Relaxed structures from a DFT study of Os on Ru's site at the I2 stacking fault on (0001) in Ru (P63/mmc)

They can include metastable forms and reference structures, such as a clean host or a free molecule. Learned potentials proposed many of the starting structures, and made any amorphous part.

A guest at one site (OsRu143), relaxed in r2SCAN:
144
Lattice="8.1128 -4.6839 0 0 9.3679 0 -1.3521 -0.7807 25.6536" pbc="T T T"
Ru 6.762 -3.902 2.089
Ru 2.706 -1.561 2.089
Ru 5.41 -1.56 2.088
Ru 1.354 0.782 2.088
Ru 4.058 0.782 2.089
Ru 6.762 0.782 2.088
Ru 0.001 3.123 2.089
Ru 2.706 3.123 2.089
Ru 5.41 3.123 2.088
Ru 1.354 5.465 2.088
Ru 4.058 5.465 2.088
Ru 0.002 7.807 2.089
Ru 4.061 -2.34 4.222
Ru 6.765 -2.34 4.221
Ru 0.004 0.002 4.222
Ru 2.708 0.002 4.222
Ru 5.413 0.002 4.222
Ru 1.356 2.344 4.222
Ru 4.06 2.344 4.221
Ru 6.764 2.344 4.222
Ru 0.004 4.686 4.222
Ru 2.708 4.686 4.222
Ru 5.412 4.686 4.222
Ru 1.356 7.028 4.221
Ru 6.76 -3.902 6.36
Ru 2.704 -1.562 6.361
Ru 5.409 -1.561 6.36
Ru 1.353 0.781 6.36
Ru 4.058 0.782 6.36
Ru 6.761 0.781 6.361
Ru -0.001 3.123 6.361
Ru 2.706 3.123 6.36
Ru 5.409 3.123 6.361
Ru 1.353 5.464 6.36
Ru 4.057 5.465 6.361
Ru 0.001 7.805 6.36
Ru 4.058 -2.341 8.474
Ru 6.76 -2.339 8.472
Ru 0.001 0 8.473
Ru 2.707 0 8.473
Ru 5.41 0.001 8.474
Ru 1.354 2.344 8.473
Ru 4.061 2.344 8.472
Ru 6.763 2.343 8.474
Ru 0.002 4.685 8.474
Ru 2.706 4.685 8.474
Ru 5.411 4.685 8.474
Ru 1.354 7.024 8.472
Ru 6.755 -3.907 10.608
Ru 2.691 -1.564 10.607
Ru 5.4 -1.567 10.607
Os 1.343 0.775 10.609
Ru 4.044 0.777 10.608
Ru 6.751 0.775 10.608
Ru -0.009 3.113 10.607
Ru 2.695 3.113 10.608
Ru 5.398 3.117 10.607
Ru 1.343 5.46 10.607
Ru 4.047 5.459 10.608
Ru -0.006 7.804 10.608
Ru 5.417 -3.117 12.837
Ru 1.362 -0.772 12.835
Ru 4.07 -0.778 12.841
Ru 6.769 -0.775 12.837
Ru 0.013 1.565 12.835
Ru 2.711 1.565 12.835
Ru 5.419 1.567 12.837
Ru 1.362 3.913 12.841
Ru 4.067 3.909 12.837
Ru 6.766 3.906 12.841
Ru 0.01 6.25 12.837
Ru 2.714 6.25 12.837
Ru 4.054 -2.343 14.971
Ru 6.758 -2.343 14.972
Ru -0.002 -0.001 14.972
Ru 2.703 -0.001 14.972
Ru 5.407 -0.001 14.97
Ru 1.35 2.341 14.972
Ru 4.055 2.341 14.972
Ru 6.759 2.34 14.971
Ru -0.003 4.682 14.971
Ru 2.703 4.682 14.97
Ru 5.406 4.683 14.971
Ru 1.35 7.024 14.972
Ru 5.408 -3.123 17.083
Ru 1.352 -0.781 17.083
Ru 4.056 -0.781 17.084
Ru 6.76 -0.781 17.083
Ru -0.001 1.561 17.083
Ru 2.704 1.561 17.083
Ru 5.408 1.561 17.083
Ru 1.352 3.903 17.084
Ru 4.056 3.903 17.083
Ru 6.76 3.903 17.084
Ru -0.001 6.245 17.083
Ru 2.704 6.245 17.083
Ru 4.052 -2.344 19.222
Ru 6.757 -2.344 19.222
Ru -0.004 -0.002 19.221
Ru 2.7 -0.002 19.222
Ru 5.405 -0.002 19.221
Ru 1.348 2.34 19.222
Ru 4.052 2.34 19.222
Ru 6.757 2.34 19.222
Ru -0.004 4.682 19.222
Ru 2.7 4.682 19.221
Ru 5.405 4.682 19.222
Ru 1.348 7.024 19.222
Ru 5.407 -3.123 21.355
Ru 1.351 -0.781 21.355
Ru 4.055 -0.782 21.356
Ru 6.759 -0.781 21.356
Ru -0.001 1.56 21.355
Ru 2.703 1.561 21.355
Ru 5.407 1.56 21.356
Ru 1.351 3.903 21.356
Ru 4.055 3.902 21.356
Ru 6.759 3.902 21.356
Ru -0.001 6.244 21.355
Ru 2.703 6.244 21.356
Ru 4.054 -2.343 23.484
Ru 6.758 -2.343 23.485
Ru -0.002 -0.001 23.484
Ru 2.702 -0.001 23.485
Ru 5.406 -0.001 23.484
Ru 1.35 2.341 23.485
Ru 4.054 2.341 23.485
Ru 6.758 2.341 23.484
Ru -0.002 4.683 23.484
Ru 2.702 4.683 23.484
Ru 5.406 4.683 23.484
Ru 1.35 7.025 23.485
Ru 2.707 -3.121 25.613
Ru 5.411 -3.121 25.612
Ru -1.35 -0.779 25.614
Ru 1.354 -0.779 25.613
Ru 4.059 -0.779 25.613
Ru 0.002 1.563 25.613
Ru 2.707 1.563 25.612
Ru 5.411 1.563 25.613
Ru -1.35 3.905 25.613
Ru 1.355 3.905 25.613
Ru 4.059 3.905 25.613
Ru 0.002 6.247 25.612

A guest at one site (OsRu143), relaxed in r2SCAN:
144
Lattice="8.1128 -4.6839 0 0 9.3679 0 -1.3521 -0.7807 25.6536" pbc="T T T"
Ru 6.762 -3.903 2.088
Ru 2.706 -1.561 2.087
Ru 5.41 -1.56 2.088
Ru 1.353 0.781 2.089
Ru 4.058 0.782 2.088
Ru 6.762 0.781 2.088
Ru 0.001 3.124 2.087
Ru 2.706 3.124 2.088
Ru 5.41 3.123 2.087
Ru 1.354 5.465 2.088
Ru 4.058 5.465 2.088
Ru 0.001 7.808 2.088
Ru 4.061 -2.34 4.221
Ru 6.765 -2.338 4.221
Ru 0.004 0.002 4.222
Ru 2.709 0.001 4.221
Ru 5.412 0.002 4.222
Ru 1.355 2.346 4.221
Ru 4.06 2.344 4.221
Ru 6.763 2.344 4.221
Ru 0.004 4.687 4.221
Ru 2.708 4.686 4.222
Ru 5.412 4.685 4.221
Ru 1.357 7.028 4.221
Ru 6.76 -3.902 6.363
Ru 2.707 -1.563 6.359
Ru 5.409 -1.562 6.361
Ru 1.354 0.782 6.363
Ru 4.056 0.781 6.361
Ru 6.761 0.782 6.361
Ru 0 3.126 6.359
Ru 2.704 3.122 6.361
Ru 5.406 3.121 6.359
Ru 1.352 5.465 6.361
Ru 4.057 5.465 6.361
Ru 0.001 7.805 6.363
Ru 4.058 -2.341 8.474
Ru 6.765 -2.339 8.475
Os 0.002 0.001 8.475
Ru 2.707 -0.002 8.475
Ru 5.41 0.001 8.474
Ru 1.352 2.345 8.475
Ru 4.059 2.343 8.474
Ru 6.759 2.344 8.474
Ru 0.002 4.685 8.474
Ru 2.706 4.685 8.474
Ru 5.409 4.682 8.474
Ru 1.357 7.028 8.475
Ru 6.751 -3.91 10.606
Ru 2.697 -1.568 10.612
Ru 5.398 -1.566 10.607
Ru 1.342 0.775 10.606
Ru 4.047 0.775 10.607
Ru 6.751 0.775 10.607
Ru -0.01 3.12 10.612
Ru 2.694 3.118 10.607
Ru 5.397 3.116 10.612
Ru 1.343 5.458 10.607
Ru 4.046 5.459 10.607
Ru -0.01 7.802 10.606
Ru 5.416 -3.115 12.841
Ru 1.362 -0.775 12.838
Ru 4.066 -0.774 12.838
Ru 6.771 -0.776 12.838
Ru 0.01 1.567 12.838
Ru 2.717 1.569 12.841
Ru 5.419 1.568 12.838
Ru 1.362 3.908 12.838
Ru 4.067 3.909 12.838
Ru 6.771 3.909 12.837
Ru 0.01 6.248 12.841
Ru 2.713 6.252 12.838
Ru 4.055 -2.343 14.97
Ru 6.759 -2.343 14.971
Ru -0.002 -0.001 14.97
Ru 2.702 -0.001 14.971
Ru 5.407 -0.001 14.972
Ru 1.35 2.341 14.971
Ru 4.055 2.341 14.97
Ru 6.759 2.341 14.971
Ru -0.002 4.683 14.97
Ru 2.702 4.683 14.972
Ru 5.407 4.683 14.971
Ru 1.35 7.025 14.971
Ru 5.408 -3.123 17.083
Ru 1.352 -0.781 17.083
Ru 4.056 -0.781 17.083
Ru 6.76 -0.781 17.083
Ru 0 1.561 17.083
Ru 2.704 1.561 17.083
Ru 5.408 1.561 17.083
Ru 1.352 3.903 17.083
Ru 4.056 3.903 17.083
Ru 6.76 3.903 17.083
Ru -0.001 6.245 17.083
Ru 2.704 6.245 17.083
Ru 4.052 -2.344 19.222
Ru 6.757 -2.344 19.222
Ru -0.004 -0.002 19.222
Ru 2.7 -0.002 19.222
Ru 5.405 -0.002 19.222
Ru 1.348 2.34 19.222
Ru 4.052 2.34 19.221
Ru 6.757 2.34 19.222
Ru -0.004 4.682 19.222
Ru 2.7 4.682 19.222
Ru 5.405 4.682 19.222
Ru 1.348 7.024 19.222
Ru 5.407 -3.123 21.355
Ru 1.351 -0.782 21.355
Ru 4.055 -0.782 21.355
Ru 6.759 -0.782 21.355
Ru -0.002 1.561 21.355
Ru 2.703 1.56 21.355
Ru 5.407 1.561 21.355
Ru 1.351 3.902 21.355
Ru 4.055 3.902 21.355
Ru 6.759 3.902 21.354
Ru -0.001 6.244 21.355
Ru 2.703 6.245 21.355
Ru 4.054 -2.343 23.484
Ru 6.758 -2.344 23.484
Ru -0.003 -0.002 23.485
Ru 2.702 -0.001 23.484
Ru 5.406 -0.001 23.484
Ru 1.35 2.341 23.484
Ru 4.054 2.341 23.484
Ru 6.758 2.341 23.485
Ru -0.002 4.683 23.484
Ru 2.702 4.683 23.484
Ru 5.406 4.683 23.485
Ru 1.35 7.025 23.484
Ru 2.707 -3.121 25.612
Ru 5.411 -3.121 25.613
Ru -1.35 -0.779 25.613
Ru 1.355 -0.78 25.613
Ru 4.059 -0.779 25.612
Ru 0.002 1.563 25.613
Ru 2.707 1.563 25.612
Ru 5.411 1.563 25.613
Ru -1.35 3.905 25.612
Ru 1.354 3.905 25.612
Ru 4.059 3.905 25.613
Ru 0.003 6.247 25.613

A guest at one site (OsRu143), relaxed in r2SCAN:
144
Lattice="8.1128 -4.6839 0 0 9.3679 0 -1.3521 -0.7807 25.6536" pbc="T T T"
Ru 6.761 -3.902 2.087
Ru 2.705 -1.561 2.087
Ru 5.409 -1.56 2.088
Ru 1.353 0.781 2.089
Ru 4.058 0.782 2.087
Ru 6.762 0.781 2.088
Ru 0 3.123 2.087
Ru 2.707 3.123 2.087
Ru 5.41 3.124 2.088
Ru 1.353 5.465 2.088
Ru 4.058 5.465 2.088
Ru 0.002 7.806 2.087
Ru 4.06 -2.339 4.223
Ru 6.762 -2.338 4.219
Ru 0.002 0.001 4.224
Ru 2.71 0.001 4.224
Ru 5.412 0.002 4.223
Ru 1.356 2.346 4.224
Ru 4.063 2.346 4.219
Ru 6.765 2.345 4.222
Ru 0.004 4.685 4.223
Ru 2.708 4.685 4.223
Ru 5.413 4.686 4.222
Ru 1.356 7.025 4.219
Ru 6.761 -3.9 6.361
Ru 2.702 -1.563 6.361
Ru 5.409 -1.561 6.362
Os 1.353 0.781 6.361
Ru 4.057 0.784 6.361
Ru 6.761 0.781 6.362
Ru -0.002 3.121 6.361
Ru 2.708 3.121 6.361
Ru 5.409 3.123 6.362
Ru 1.353 5.465 6.362
Ru 4.057 5.465 6.362
Ru 0.003 7.805 6.361
Ru 4.057 -2.34 8.474
Ru 6.76 -2.34 8.478
Ru -0.001 0 8.474
Ru 2.709 0 8.474
Ru 5.409 0.001 8.474
Ru 1.354 2.346 8.474
Ru 4.061 2.344 8.478
Ru 6.763 2.344 8.474
Ru 0.002 4.684 8.474
Ru 2.706 4.684 8.474
Ru 5.411 4.685 8.474
Ru 1.354 7.025 8.478
Ru 6.75 -3.908 10.61
Ru 2.695 -1.568 10.61
Ru 5.399 -1.567 10.608
Ru 1.343 0.775 10.605
Ru 4.048 0.776 10.61
Ru 6.752 0.775 10.608
Ru -0.011 3.118 10.61
Ru 2.696 3.118 10.61
Ru 5.399 3.117 10.608
Ru 1.343 5.459 10.608
Ru 4.047 5.459 10.608
Ru -0.009 7.8 10.61
Ru 5.418 -3.117 12.837
Ru 1.361 -0.775 12.838
Ru 4.066 -0.775 12.838
Ru 6.77 -0.775 12.838
Ru 0.01 1.566 12.838
Ru 2.713 1.566 12.838
Ru 5.418 1.566 12.838
Ru 1.362 3.909 12.838
Ru 4.066 3.909 12.838
Ru 6.771 3.909 12.838
Ru 0.009 6.25 12.837
Ru 2.714 6.25 12.838
Ru 4.054 -2.343 14.971
Ru 6.759 -2.343 14.971
Ru -0.002 -0.001 14.971
Ru 2.702 -0.001 14.971
Ru 5.407 -0.001 14.971
Ru 1.35 2.341 14.971
Ru 4.055 2.341 14.971
Ru 6.759 2.341 14.971
Ru -0.002 4.683 14.971
Ru 2.703 4.683 14.971
Ru 5.407 4.683 14.971
Ru 1.35 7.025 14.971
Ru 5.408 -3.123 17.083
Ru 1.352 -0.781 17.083
Ru 4.056 -0.781 17.083
Ru 6.76 -0.781 17.083
Ru -0.001 1.561 17.083
Ru 2.704 1.561 17.083
Ru 5.408 1.561 17.083
Ru 1.352 3.903 17.083
Ru 4.056 3.903 17.083
Ru 6.76 3.903 17.083
Ru 0 6.245 17.083
Ru 2.704 6.245 17.083
Ru 4.053 -2.344 19.221
Ru 6.757 -2.344 19.222
Ru -0.004 -0.002 19.221
Ru 2.701 -0.002 19.222
Ru 5.405 -0.002 19.222
Ru 1.348 2.34 19.222
Ru 4.053 2.34 19.221
Ru 6.757 2.34 19.221
Ru -0.004 4.682 19.221
Ru 2.701 4.682 19.222
Ru 5.405 4.682 19.221
Ru 1.348 7.024 19.222
Ru 5.407 -3.123 21.355
Ru 1.351 -0.781 21.355
Ru 4.055 -0.781 21.355
Ru 6.759 -0.781 21.355
Ru -0.001 1.56 21.355
Ru 2.703 1.561 21.355
Ru 5.407 1.561 21.355
Ru 1.351 3.903 21.355
Ru 4.055 3.903 21.355
Ru 6.76 3.903 21.355
Ru -0.001 6.245 21.355
Ru 2.703 6.245 21.355
Ru 4.054 -2.343 23.484
Ru 6.758 -2.343 23.484
Ru -0.002 -0.001 23.484
Ru 2.702 -0.001 23.484
Ru 5.406 -0.001 23.484
Ru 1.35 2.341 23.484
Ru 4.054 2.341 23.484
Ru 6.759 2.34 23.484
Ru -0.002 4.683 23.484
Ru 2.702 4.683 23.484
Ru 5.406 4.683 23.484
Ru 1.35 7.024 23.484
Ru 2.707 -3.121 25.612
Ru 5.411 -3.121 25.612
Ru -1.35 -0.779 25.613
Ru 1.354 -0.779 25.613
Ru 4.059 -0.779 25.612
Ru 0.002 1.563 25.613
Ru 2.707 1.563 25.612
Ru 5.411 1.563 25.612
Ru -1.35 3.905 25.612
Ru 1.355 3.905 25.612
Ru 4.059 3.905 25.612
Ru 0.002 6.247 25.612

A guest at one site (OsRu143), relaxed in r2SCAN:
144
Lattice="8.1128 -4.6839 0 0 9.3679 0 -1.3521 -0.7807 25.6536" pbc="T T T"
Ru 6.762 -3.899 2.089
Ru 2.703 -1.563 2.089
Ru 5.41 -1.561 2.089
Os 1.353 0.781 2.089
Ru 4.058 0.785 2.089
Ru 6.762 0.781 2.089
Ru -0.002 3.122 2.089
Ru 2.709 3.122 2.089
Ru 5.409 3.123 2.089
Ru 1.353 5.466 2.089
Ru 4.058 5.465 2.089
Ru 0.004 7.805 2.089
Ru 4.06 -2.339 4.223
Ru 6.762 -2.338 4.226
Ru 0.002 0.001 4.221
Ru 2.709 0.001 4.221
Ru 5.412 0.002 4.223
Ru 1.356 2.346 4.221
Ru 4.063 2.346 4.226
Ru 6.765 2.345 4.223
Ru 0.004 4.685 4.223
Ru 2.708 4.685 4.223
Ru 5.413 4.686 4.223
Ru 1.356 7.025 4.226
Ru 6.76 -3.902 6.363
Ru 2.704 -1.562 6.363
Ru 5.408 -1.561 6.363
Ru 1.353 0.781 6.362
Ru 4.057 0.782 6.363
Ru 6.761 0.781 6.363
Ru -0.001 3.123 6.363
Ru 2.706 3.123 6.363
Ru 5.409 3.123 6.363
Ru 1.353 5.464 6.363
Ru 4.057 5.465 6.363
Ru 0.001 7.806 6.363
Ru 4.058 -2.341 8.475
Ru 6.762 -2.341 8.476
Ru 0.002 0.001 8.475
Ru 2.706 0.001 8.475
Ru 5.41 0.001 8.475
Ru 1.354 2.343 8.475
Ru 4.058 2.343 8.476
Ru 6.762 2.343 8.475
Ru 0.002 4.685 8.475
Ru 2.706 4.685 8.475
Ru 5.41 4.685 8.475
Ru 1.354 7.027 8.476
Ru 6.751 -3.908 10.607
Ru 2.694 -1.567 10.607
Ru 5.399 -1.567 10.608
Ru 1.343 0.775 10.607
Ru 4.047 0.776 10.607
Ru 6.751 0.775 10.608
Ru -0.01 3.117 10.607
Ru 2.695 3.117 10.607
Ru 5.399 3.117 10.608
Ru 1.343 5.459 10.608
Ru 4.047 5.459 10.608
Ru -0.009 7.801 10.607
Ru 5.418 -3.117 12.837
Ru 1.362 -0.775 12.838
Ru 4.066 -0.775 12.838
Ru 6.77 -0.775 12.837
Ru 0.01 1.567 12.838
Ru 2.714 1.567 12.837
Ru 5.418 1.567 12.838
Ru 1.362 3.909 12.838
Ru 4.066 3.909 12.838
Ru 6.77 3.909 12.838
Ru 0.01 6.25 12.837
Ru 2.714 6.251 12.837
Ru 4.055 -2.343 14.97
Ru 6.759 -2.343 14.97
Ru -0.002 -0.001 14.969
Ru 2.702 -0.001 14.97
Ru 5.407 -0.001 14.97
Ru 1.35 2.341 14.97
Ru 4.055 2.341 14.97
Ru 6.759 2.341 14.97
Ru -0.002 4.683 14.97
Ru 2.703 4.683 14.97
Ru 5.407 4.683 14.97
Ru 1.35 7.025 14.97
Ru 5.408 -3.123 17.082
Ru 1.352 -0.781 17.083
Ru 4.056 -0.781 17.082
Ru 6.76 -0.781 17.082
Ru 0 1.561 17.083
Ru 2.704 1.561 17.082
Ru 5.408 1.561 17.082
Ru 1.352 3.903 17.082
Ru 4.056 3.903 17.082
Ru 6.761 3.903 17.083
Ru 0 6.245 17.082
Ru 2.704 6.245 17.082
Ru 4.053 -2.344 19.221
Ru 6.757 -2.344 19.222
Ru -0.004 -0.002 19.221
Ru 2.701 -0.002 19.221
Ru 5.405 -0.002 19.221
Ru 1.349 2.34 19.221
Ru 4.053 2.34 19.221
Ru 6.757 2.34 19.221
Ru -0.004 4.682 19.221
Ru 2.701 4.682 19.221
Ru 5.405 4.682 19.221
Ru 1.348 7.024 19.222
Ru 5.407 -3.123 21.354
Ru 1.351 -0.781 21.355
Ru 4.055 -0.781 21.354
Ru 6.759 -0.781 21.354
Ru -0.001 1.561 21.355
Ru 2.703 1.561 21.354
Ru 5.407 1.561 21.354
Ru 1.351 3.903 21.354
Ru 4.055 3.903 21.354
Ru 6.759 3.903 21.355
Ru -0.001 6.244 21.354
Ru 2.703 6.244 21.354
Ru 4.054 -2.343 23.483
Ru 6.757 -2.343 23.483
Ru -0.002 -0.001 23.484
Ru 2.703 0 23.483
Ru 5.406 -0.001 23.484
Ru 1.351 2.341 23.483
Ru 4.055 2.341 23.483
Ru 6.759 2.34 23.483
Ru -0.002 4.682 23.483
Ru 2.702 4.683 23.484
Ru 5.406 4.684 23.483
Ru 1.349 7.024 23.483
Ru 2.706 -3.121 25.613
Ru 5.408 -3.12 25.61
Ru 1.356 -0.78 25.614
Ru 4.058 -0.779 25.613
Ru 0.002 1.564 25.614
Ru 2.709 1.564 25.61
Ru 5.411 1.563 25.613
Ru -1.35 3.904 25.613
Ru 1.354 3.904 25.613
Ru 4.059 3.905 25.613
Ru 6.762 3.904 25.615
Ru 0.002 6.244 25.61

A guest at one site (OsRu143), relaxed in r2SCAN:
144
Lattice="8.1128 -4.6839 0 0 9.3679 0 -1.3521 -0.7807 25.6536" pbc="T T T"
Ru 6.76 -3.902 2.088
Ru 2.708 -1.562 2.092
Ru 5.41 -1.561 2.089
Ru 1.355 0.782 2.088
Ru 4.057 0.781 2.089
Ru 6.762 0.782 2.089
Ru 0.001 3.126 2.092
Ru 2.705 3.123 2.089
Ru 5.407 3.122 2.092
Ru 1.353 5.466 2.089
Ru 4.058 5.465 2.089
Ru 0.001 7.805 2.088
Ru 4.061 -2.34 4.224
Ru 6.765 -2.339 4.224
Ru 0.004 0.002 4.223
Ru 2.709 0.001 4.224
Ru 5.412 0.002 4.224
Ru 1.355 2.345 4.224
Ru 4.06 2.344 4.224
Ru 6.763 2.344 4.224
Ru 0.004 4.687 4.224
Ru 2.708 4.686 4.224
Ru 5.412 4.685 4.224
Ru 1.357 7.028 4.224
Ru 6.761 -3.903 6.362
Ru 2.705 -1.561 6.363
Ru 5.409 -1.561 6.363
Ru 1.353 0.781 6.362
Ru 4.057 0.781 6.363
Ru 6.761 0.781 6.363
Ru 0 3.123 6.363
Ru 2.705 3.123 6.363
Ru 5.409 3.123 6.363
Ru 1.353 5.465 6.363
Ru 4.057 5.465 6.363
Ru 0 7.807 6.362
Ru 4.058 -2.341 8.475
Ru 6.763 -2.341 8.474
Ru 0.002 0.001 8.475
Ru 2.706 0.001 8.474
Ru 5.41 0.001 8.475
Ru 1.354 2.343 8.474
Ru 4.058 2.343 8.475
Ru 6.762 2.343 8.474
Ru 0.002 4.685 8.475
Ru 2.706 4.685 8.475
Ru 5.41 4.685 8.474
Ru 1.354 7.027 8.474
Ru 6.752 -3.909 10.607
Ru 2.695 -1.567 10.608
Ru 5.399 -1.567 10.608
Ru 1.342 0.775 10.607
Ru 4.047 0.775 10.608
Ru 6.751 0.775 10.608
Ru -0.009 3.117 10.608
Ru 2.695 3.117 10.608
Ru 5.399 3.117 10.608
Ru 1.343 5.459 10.608
Ru 4.047 5.459 10.608
Ru -0.009 7.801 10.607
Ru 5.418 -3.117 12.837
Ru 1.362 -0.776 12.837
Ru 4.066 -0.775 12.837
Ru 6.77 -0.775 12.837
Ru 0.009 1.567 12.837
Ru 2.714 1.567 12.837
Ru 5.418 1.567 12.837
Ru 1.361 3.909 12.837
Ru 4.066 3.909 12.837
Ru 6.77 3.909 12.836
Ru 0.01 6.251 12.837
Ru 2.713 6.251 12.837
Ru 4.055 -2.343 14.97
Ru 6.759 -2.343 14.97
Ru -0.002 -0.001 14.97
Ru 2.702 -0.001 14.97
Ru 5.407 -0.001 14.97
Ru 1.35 2.341 14.97
Ru 4.054 2.341 14.969
Ru 6.759 2.341 14.97
Ru -0.002 4.683 14.97
Ru 2.702 4.683 14.97
Ru 5.407 4.683 14.97
Ru 1.35 7.025 14.97
Ru 5.408 -3.123 17.082
Ru 1.352 -0.781 17.082
Ru 4.056 -0.781 17.082
Ru 6.76 -0.781 17.082
Ru -0.001 1.561 17.082
Ru 2.704 1.561 17.082
Ru 5.408 1.561 17.082
Ru 1.352 3.903 17.082
Ru 4.056 3.903 17.082
Ru 6.76 3.903 17.082
Ru 0 6.245 17.082
Ru 2.704 6.245 17.082
Ru 4.053 -2.344 19.22
Ru 6.757 -2.344 19.22
Ru -0.004 -0.002 19.221
Ru 2.701 -0.002 19.22
Ru 5.405 -0.002 19.221
Ru 1.348 2.34 19.22
Ru 4.053 2.34 19.22
Ru 6.757 2.34 19.221
Ru -0.004 4.682 19.22
Ru 2.7 4.682 19.221
Ru 5.405 4.682 19.221
Ru 1.349 7.024 19.22
Ru 5.408 -3.122 21.354
Ru 1.352 -0.782 21.353
Ru 4.055 -0.781 21.354
Ru 6.76 -0.781 21.354
Ru -0.002 1.562 21.353
Ru 2.703 1.56 21.354
Ru 5.406 1.56 21.354
Ru 1.351 3.903 21.354
Ru 4.055 3.902 21.354
Ru 6.759 3.903 21.355
Ru 0 6.244 21.354
Ru 2.704 6.244 21.354
Ru 4.055 -2.344 23.484
Ru 6.758 -2.34 23.481
Ru -0.001 0 23.485
Ru 2.701 -0.002 23.484
Ru 5.407 -0.001 23.484
Ru 1.349 2.34 23.484
Ru 4.051 2.339 23.481
Ru 6.759 2.339 23.486
Ru -0.002 4.683 23.484
Ru 2.703 4.682 23.484
Ru 5.405 4.684 23.486
Ru 1.353 7.023 23.481
Ru 2.706 -3.121 25.613
Ru 5.414 -3.12 25.613
Os -1.35 -0.779 25.613
Ru 1.355 -0.782 25.613
Ru 4.059 -0.779 25.613
Ru 0 1.564 25.613
Ru 2.707 1.563 25.613
Ru 5.408 1.564 25.613
Ru -1.35 3.904 25.613
Ru 1.355 3.905 25.613
Ru 4.059 3.901 25.613
Ru 0.005 6.248 25.613
